Relaxed structures: Pm-3m Ti3AlN(100) on P63/mmc Mg(0001)

6 cells of Ti3AlN(100) on 12 of Mg(0001), with [012] along [11-20]; the film is strained by +4.1% and −2.8% in the plane and −0.4% along its normal. The learned potential PET-MAD placed the film on the substrate, for up to three pairs of terminations. DFT then relaxed up to 6 Å on each side of the interface, with the rest of the substrate held and the rest of the film rigid, and the same atoms of each slab alone.

The interface (18 Al, 60 Mg, 18 N and 54 Ti atoms), relaxed in r2SCAN+rVV10:
150
Lattice="-9.4253 0 0 3.1418 -10.8834 0 0 0 36" pbc="T T F"
Mg -4.713 -9.976 6.571
Mg -1.571 -9.976 6.571
Mg 1.571 -9.976 6.571
Mg -6.283 -7.255 6.571
Mg -3.142 -7.255 6.571
Mg 0 -7.255 6.571
Mg -7.854 -4.534 6.571
Mg -4.713 -4.534 6.571
Mg -1.571 -4.534 6.571
Mg -6.283 -1.814 6.571
Mg -3.142 -1.814 6.571
Mg 0 -1.814 6.571
Mg -6.282 -9.071 9.187
Mg -3.14 -9.071 9.187
Mg 0.001 -9.071 9.187
Mg -4.711 -6.35 9.187
Mg -1.57 -6.35 9.187
Mg 1.572 -6.35 9.187
Mg -6.282 -3.629 9.187
Mg -3.14 -3.629 9.187
Mg 0.001 -3.629 9.187
Mg -7.853 -0.908 9.187
Mg -4.711 -0.908 9.187
Mg -1.57 -0.908 9.187
Mg -4.713 -9.976 11.784
Mg -1.571 -9.976 11.784
Mg 1.571 -9.976 11.784
Mg -6.283 -7.256 11.784
Mg -3.142 -7.256 11.784
Mg 0 -7.256 11.784
Mg -7.854 -4.535 11.784
Mg -4.713 -4.535 11.784
Mg -1.571 -4.535 11.784
Mg -6.284 -1.814 11.784
Mg -3.142 -1.814 11.784
Mg 0 -1.814 11.784
Mg -0.079 -9.12 14.316
Mg -1.499 -6.304 14.318
Mg 0.144 -3.705 14.302
Mg -3.056 -3.549 14.3
Mg -1.642 -0.979 14.293
Mg -7.961 -0.93 14.325
Mg -4.859 -0.795 14.256
Mg -3.267 -8.962 14.426
Mg -6.171 -3.542 14.351
Mg -6.392 -9.141 14.463
Mg 1.654 -6.399 14.45
Mg -4.653 -6.211 14.466
Mg -4.707 -10.301 16.975
Mg 0.961 -8.303 16.995
Mg -2.739 -6.93 16.994
Mg -6.494 -4.966 16.985
Mg -0.829 -2.892 16.959
Mg -7.15 -2.191 17.042
Mg -4.068 -1.466 16.975
Mg -1.764 -9.611 17.074
Mg -5.599 -7.63 17.108
Mg 0.002 -5.631 17.084
Mg -3.587 -4.24 17.143
Mg -1.353 -0.112 17.133
N -1.903 -9.463 19.243
N 0.125 -5.778 19.248
N -7.168 -2.178 19.213
N -5.603 -7.621 19.258
Ti -7.458 -6.647 19.325
N -3.534 -4.026 19.28
Ti 1.126 -3.925 19.325
Ti -5.375 -3.161 19.312
Ti -8.962 -1.2 19.338
Ti -6.041 -0.431 19.316
N -1.379 -0.333 19.275
Ti -0.068 -10.331 19.364
Ti -6.65 -9.371 19.353
Ti -3.748 -8.598 19.358
Ti -0.894 -7.618 19.358
Ti -4.547 -5.878 19.358
Ti -1.705 -4.906 19.398
Ti -2.451 -2.178 19.38
Al -4.794 -10.342 21.327
Al 0.942 -8.502 21.336
Al -2.721 -6.74 21.339
Al -6.406 -4.9 21.325
Al -0.631 -3.064 21.332
Al -4.283 -1.291 21.329
Ti -1.918 -9.47 21.37
Ti -5.62 -7.62 21.373
Ti 0.173 -5.781 21.372
Ti -3.551 -4.017 21.382
Ti -7.153 -2.182 21.353
Ti -1.394 -0.33 21.381
Ti -0.099 -10.337 23.392
Ti -6.666 -9.416 23.395
N -1.932 -9.437 23.405
Ti -3.775 -8.555 23.377
N -5.602 -7.62 23.405
Ti -0.888 -7.619 23.389
Ti -7.429 -6.687 23.392
Ti -4.538 -5.825 23.393
N 0.156 -5.799 23.406
Ti -1.677 -4.901 23.378
Ti -8.244 -3.969 23.393
N -3.509 -3.996 23.409
Ti -5.352 -3.113 23.394
N -7.171 -2.176 23.397
Ti -2.46 -2.178 23.375
Ti -8.991 -1.243 23.38
Ti -6.093 -0.387 23.395
N -1.41 -0.361 23.409
Al -4.816 -10.339 25.412
Ti -1.936 -9.436 25.431
Al 0.944 -8.525 25.412
Ti -5.601 -7.622 25.431
Al -2.721 -6.711 25.412
Ti 0.158 -5.808 25.431
Al -6.386 -4.897 25.412
Ti -3.507 -3.994 25.431
Al -0.626 -3.083 25.412
Ti -7.172 -2.18 25.431
Al -4.292 -1.27 25.412
Ti -1.413 -0.366 25.431
Ti -6.649 -9.434 27.444
Ti -0.889 -7.62 27.444
Ti -4.555 -5.806 27.444
Ti -8.22 -3.992 27.444
Ti -2.46 -2.178 27.444
Ti -6.125 -0.364 27.444
Ti -0.11 -10.343 27.466
N -1.94 -9.431 27.472
Ti -3.776 -8.529 27.466
N -5.605 -7.617 27.472
Ti -7.441 -6.715 27.466
N 0.155 -5.803 27.472
Ti -1.681 -4.901 27.466
N -3.51 -3.989 27.472
Ti -5.347 -3.087 27.466
N -7.176 -2.175 27.472
Ti -9.012 -1.273 27.466
N -1.416 -0.361 27.472
Al -4.818 -10.341 29.4
Al 0.942 -8.527 29.4
Al -2.723 -6.713 29.4
Al -6.389 -4.899 29.4
Al -0.629 -3.085 29.4
Al -4.294 -1.272 29.4
Ti -1.94 -9.436 29.468
Ti -5.606 -7.622 29.468
Ti 0.154 -5.808 29.468
Ti -3.511 -3.994 29.468
Ti -7.177 -2.18 29.468
Ti -1.417 -0.366 29.468

The strained slab of Pm-3m Ti3AlN(100) alone (18 Al, 18 N and 54 Ti atoms), relaxed in r2SCAN+rVV10:
90
Lattice="-9.4253 0 0 3.1418 -10.8834 0 0 0 24" pbc="T T F"
N -1.936 -9.433 6.866
N -5.601 -7.619 6.866
N 0.159 -5.805 6.866
N -3.507 -3.991 6.866
N -7.172 -2.177 6.866
N -1.412 -0.363 6.866
Ti -0.103 -10.339 7.177
Ti -6.649 -9.432 7.185
Ti -3.769 -8.525 7.177
Ti -0.889 -7.619 7.185
Ti -7.434 -6.712 7.177
Ti -4.554 -5.805 7.185
Ti -1.674 -4.898 7.177
Ti -8.22 -3.991 7.185
Ti -5.339 -3.084 7.177
Ti -2.46 -2.177 7.185
Ti -9.005 -1.27 7.177
Ti -6.125 -0.363 7.185
Al -4.816 -10.339 9.029
Ti -1.936 -9.433 9.046
Al 0.944 -8.525 9.029
Ti -5.601 -7.619 9.046
Al -2.722 -6.711 9.029
Ti 0.159 -5.805 9.046
Al -6.387 -4.897 9.029
Ti -3.507 -3.991 9.046
Al -0.627 -3.083 9.029
Ti -7.172 -2.177 9.046
Al -4.293 -1.27 9.029
Ti -1.412 -0.363 9.046
Ti -0.104 -10.339 11.082
Ti -6.647 -9.432 11.09
N -1.936 -9.431 11.068
Ti -3.769 -8.525 11.082
N -5.601 -7.617 11.068
Ti -0.888 -7.618 11.09
Ti -7.434 -6.712 11.082
Ti -4.553 -5.804 11.09
N 0.159 -5.803 11.068
Ti -1.674 -4.898 11.082
Ti -8.218 -3.991 11.09
N -3.507 -3.989 11.068
Ti -5.34 -3.084 11.082
N -7.172 -2.175 11.068
Ti -2.458 -2.177 11.09
Ti -9.005 -1.27 11.082
Ti -6.124 -0.363 11.09
N -1.412 -0.361 11.068
Al -4.816 -10.337 13.089
Ti -1.936 -9.434 13.108
Al 0.944 -8.524 13.089
Ti -5.602 -7.62 13.108
Al -2.721 -6.71 13.089
Ti 0.158 -5.806 13.108
Al -6.386 -4.896 13.089
Ti -3.507 -3.992 13.108
Al -0.627 -3.082 13.089
Ti -7.173 -2.178 13.108
Al -4.292 -1.268 13.089
Ti -1.413 -0.364 13.108
Ti -0.111 -10.341 15.142
Ti -6.649 -9.432 15.121
N -1.94 -9.429 15.149
Ti -3.776 -8.527 15.142
N -5.605 -7.615 15.149
Ti -0.889 -7.618 15.121
Ti -7.441 -6.713 15.142
Ti -4.555 -5.804 15.121
N 0.155 -5.801 15.149
Ti -1.681 -4.899 15.142
Ti -8.22 -3.99 15.121
N -3.511 -3.987 15.149
Ti -5.347 -3.086 15.142
N -7.176 -2.173 15.149
Ti -2.46 -2.176 15.121
Ti -9.012 -1.272 15.142
Ti -6.126 -0.363 15.121
N -1.416 -0.359 15.149
Al -4.818 -10.339 17.077
Ti -1.94 -9.434 17.145
Al 0.942 -8.525 17.077
Ti -5.606 -7.62 17.145
Al -2.724 -6.711 17.077
Ti 0.154 -5.807 17.145
Al -6.389 -4.898 17.077
Ti -3.511 -3.993 17.145
Al -0.629 -3.084 17.077
Ti -7.177 -2.179 17.145
Al -4.294 -1.27 17.077
Ti -1.417 -0.365 17.145

The interface (18 Al, 60 Mg, 18 N and 54 Ti atoms), relaxed in r2SCAN+rVV10:
150
Lattice="-9.4253 0 0 3.1418 -10.8834 0 0 0 38.4" pbc="T T F"
Mg -4.713 -9.976 7.685
Mg -1.571 -9.976 7.685
Mg 1.571 -9.976 7.685
Mg -6.283 -7.255 7.685
Mg -3.142 -7.255 7.685
Mg 0 -7.255 7.685
Mg -7.854 -4.534 7.685
Mg -4.713 -4.534 7.685
Mg -1.571 -4.534 7.685
Mg -6.283 -1.814 7.685
Mg -3.142 -1.814 7.685
Mg 0 -1.814 7.685
Mg -6.282 -9.071 10.301
Mg -3.14 -9.071 10.301
Mg 0.001 -9.071 10.301
Mg -4.711 -6.35 10.301
Mg -1.57 -6.35 10.301
Mg 1.572 -6.35 10.301
Mg -6.282 -3.629 10.301
Mg -3.14 -3.629 10.301
Mg 0.001 -3.629 10.301
Mg -7.853 -0.908 10.301
Mg -4.711 -0.908 10.301
Mg -1.57 -0.908 10.301
Mg -4.713 -9.976 12.899
Mg -1.571 -9.976 12.899
Mg 1.571 -9.976 12.899
Mg -6.283 -7.256 12.899
Mg -3.142 -7.256 12.899
Mg 0 -7.256 12.899
Mg -7.854 -4.535 12.899
Mg -4.713 -4.535 12.899
Mg -1.571 -4.535 12.899
Mg -6.284 -1.814 12.899
Mg -3.142 -1.814 12.899
Mg 0 -1.814 12.899
Mg -3.211 -9.103 15.44
Mg -4.669 -6.313 15.437
Mg -6.196 -3.551 15.392
Mg -4.781 -0.986 15.386
Mg -7.998 -0.819 15.424
Mg -6.386 -8.992 15.526
Mg -3.007 -3.689 15.45
Mg 0.101 -3.577 15.475
Mg -1.67 -0.923 15.453
Mg -0.089 -9.134 15.557
Mg -1.508 -6.397 15.554
Mg 1.623 -6.253 15.561
Mg 1.657 -10.303 18.119
Mg -4.833 -9.764 18.093
Mg -5.821 -7.083 18.126
Mg -3.19 -5.594 18.116
Mg -6.789 -4.427 18.111
Mg -4.04 -2.867 18.131
Mg -0.837 -2.205 18.116
Mg -7.078 -1.593 18.137
Mg -4.4 -0.028 18.119
Mg -2.218 -8.262 18.155
Mg 0.684 -7.651 18.203
Mg -0.282 -5.002 18.151
Ti -3.127 -10.36 20.416
Al -0.334 -9.413 20.426
Ti -6.823 -8.648 20.421
Al -4.016 -7.663 20.438
Ti -1.214 -6.681 20.426
Al -7.702 -5.91 20.431
Ti -4.913 -4.968 20.411
Al -1.982 -3.987 20.395
Ti -8.485 -3.22 20.402
Ti -2.663 -1.213 20.392
Al -9.188 -0.453 20.402
Al -5.579 -2.222 20.499
N -3.218 -10.384 22.43
N -6.888 -8.578 22.435
N -1.143 -6.749 22.441
N -4.809 -4.94 22.424
N -8.47 -3.135 22.42
N -2.703 -1.306 22.412
Ti 1.5 -10.385 22.484
Ti -5.05 -9.492 22.491
Ti -2.189 -8.553 22.501
Ti 0.699 -7.664 22.479
Ti -5.842 -6.773 22.505
Ti -2.98 -5.829 22.485
Ti -0.101 -4.945 22.487
Ti -6.644 -4.053 22.484
Ti -3.757 -3.118 22.498
Ti -0.876 -2.223 22.464
Ti -7.413 -1.322 22.5
Ti -4.523 -0.39 22.479
Ti -3.227 -10.385 24.48
Al -0.347 -9.476 24.479
Ti -6.903 -8.575 24.481
Al -4.015 -7.662 24.484
Ti -1.131 -6.752 24.483
Al -7.682 -5.85 24.48
Ti -4.797 -4.94 24.477
Al -1.921 -4.03 24.48
Ti -8.472 -3.133 24.476
Al -5.585 -2.221 24.479
Ti -2.703 -1.31 24.473
Al -9.25 -0.411 24.48
N -3.229 -10.381 26.509
Ti 1.486 -10.383 26.506
Ti -5.064 -9.478 26.507
N -6.894 -8.568 26.509
Ti -2.18 -8.569 26.506
Ti 0.696 -7.664 26.507
Ti -5.845 -6.755 26.506
N -1.135 -6.754 26.509
Ti -2.969 -5.85 26.507
N -4.8 -4.94 26.509
Ti -0.085 -4.941 26.506
Ti -6.635 -4.036 26.507
N -8.465 -3.126 26.509
Ti -3.751 -3.127 26.506
Ti -0.875 -2.222 26.507
Ti -7.416 -1.313 26.506
N -2.705 -1.312 26.509
Ti -4.54 -0.408 26.507
Ti -3.226 -10.383 28.546
Ti -6.891 -8.569 28.546
Ti -1.131 -6.755 28.546
Ti -4.796 -4.941 28.546
Ti -8.462 -3.127 28.546
Ti -2.702 -1.313 28.546
Al -0.345 -9.475 28.555
Al -4.01 -7.661 28.555
Al -7.676 -5.847 28.555
Al -1.916 -4.033 28.555
Al -5.581 -2.219 28.555
Al -9.246 -0.406 28.555
Ti 1.485 -10.385 30.404
Ti -5.057 -9.476 30.404
Ti -2.18 -8.571 30.404
Ti 0.703 -7.662 30.404
Ti -5.846 -6.757 30.404
Ti -2.962 -5.849 30.404
Ti -0.086 -4.943 30.404
Ti -6.628 -4.035 30.404
Ti -3.751 -3.129 30.404
Ti -0.868 -2.221 30.404
Ti -7.417 -1.315 30.404
Ti -4.533 -0.407 30.404
N -3.225 -10.387 30.729
N -6.891 -8.573 30.729
N -1.131 -6.759 30.729
N -4.796 -4.945 30.729
N -8.462 -3.131 30.729
N -2.702 -1.317 30.729

The strained slab of Pm-3m Ti3AlN(100) alone (18 Al, 18 N and 54 Ti atoms), relaxed in r2SCAN+rVV10:
90
Lattice="-9.4253 0 0 3.1418 -10.8834 0 0 0 24" pbc="T T F"
Ti -3.236 -10.391 6.871
Al -0.355 -9.484 6.908
Ti -6.9 -8.577 6.871
Al -4.02 -7.67 6.908
Ti -1.142 -6.764 6.871
Al -7.685 -5.856 6.908
Ti -4.805 -4.95 6.871
Al -1.926 -4.042 6.908
Ti -8.472 -3.136 6.871
Al -5.591 -2.228 6.908
Ti -2.712 -1.322 6.871
Al -9.256 -0.414 6.908
N -3.235 -10.39 8.847
N -6.9 -8.577 8.847
N -1.14 -6.763 8.847
N -4.806 -4.949 8.847
N -8.471 -3.135 8.847
N -2.711 -1.321 8.847
Ti 1.478 -10.39 8.937
Ti -5.068 -9.484 8.915
Ti -2.188 -8.576 8.938
Ti 0.692 -7.67 8.914
Ti -5.853 -6.763 8.938
Ti -2.973 -5.856 8.916
Ti -0.093 -4.949 8.937
Ti -6.638 -4.042 8.914
Ti -3.758 -3.135 8.938
Ti -0.879 -2.228 8.915
Ti -7.424 -1.321 8.938
Ti -4.544 -0.414 8.915
Ti -3.235 -10.391 10.891
Al -0.355 -9.483 10.908
Ti -6.901 -8.577 10.891
Al -4.02 -7.67 10.908
Ti -1.139 -6.763 10.891
Al -7.685 -5.856 10.908
Ti -4.807 -4.949 10.891
Al -1.925 -4.042 10.908
Ti -8.471 -3.135 10.891
Al -5.591 -2.228 10.908
Ti -2.711 -1.321 10.891
Al -9.256 -0.414 10.908
N -3.234 -10.389 12.925
Ti 1.48 -10.39 12.922
Ti -5.069 -9.485 12.923
N -6.9 -8.575 12.925
Ti -2.185 -8.576 12.922
Ti 0.691 -7.671 12.923
Ti -5.851 -6.762 12.922
N -1.14 -6.761 12.925
Ti -2.975 -5.857 12.923
N -4.805 -4.947 12.925
Ti -0.091 -4.948 12.922
Ti -6.64 -4.043 12.923
N -8.471 -3.133 12.925
Ti -3.756 -3.134 12.922
Ti -0.88 -2.229 12.923
Ti -7.421 -1.321 12.922
N -2.711 -1.319 12.925
Ti -4.546 -0.415 12.923
Ti -3.231 -10.39 14.962
Al -0.35 -9.482 14.971
Ti -6.896 -8.576 14.962
Al -4.016 -7.668 14.971
Ti -1.137 -6.762 14.962
Al -7.681 -5.854 14.971
Ti -4.802 -4.948 14.962
Al -1.921 -4.04 14.971
Ti -8.467 -3.134 14.962
Al -5.587 -2.226 14.971
Ti -2.707 -1.32 14.962
Al -9.252 -0.413 14.971
Ti 1.479 -10.392 16.821
Ti -5.062 -9.484 16.82
Ti -2.186 -8.578 16.821
Ti 0.698 -7.67 16.82
Ti -5.851 -6.764 16.821
Ti -2.967 -5.856 16.82
Ti -0.091 -4.95 16.821
Ti -6.633 -4.042 16.82
Ti -3.757 -3.136 16.821
Ti -0.873 -2.228 16.82
Ti -7.422 -1.322 16.821
Ti -4.538 -0.414 16.82
N -3.231 -10.394 17.145
N -6.896 -8.58 17.145
N -1.136 -6.766 17.145
N -4.802 -4.952 17.145
N -8.467 -3.138 17.145
N -2.707 -1.324 17.145
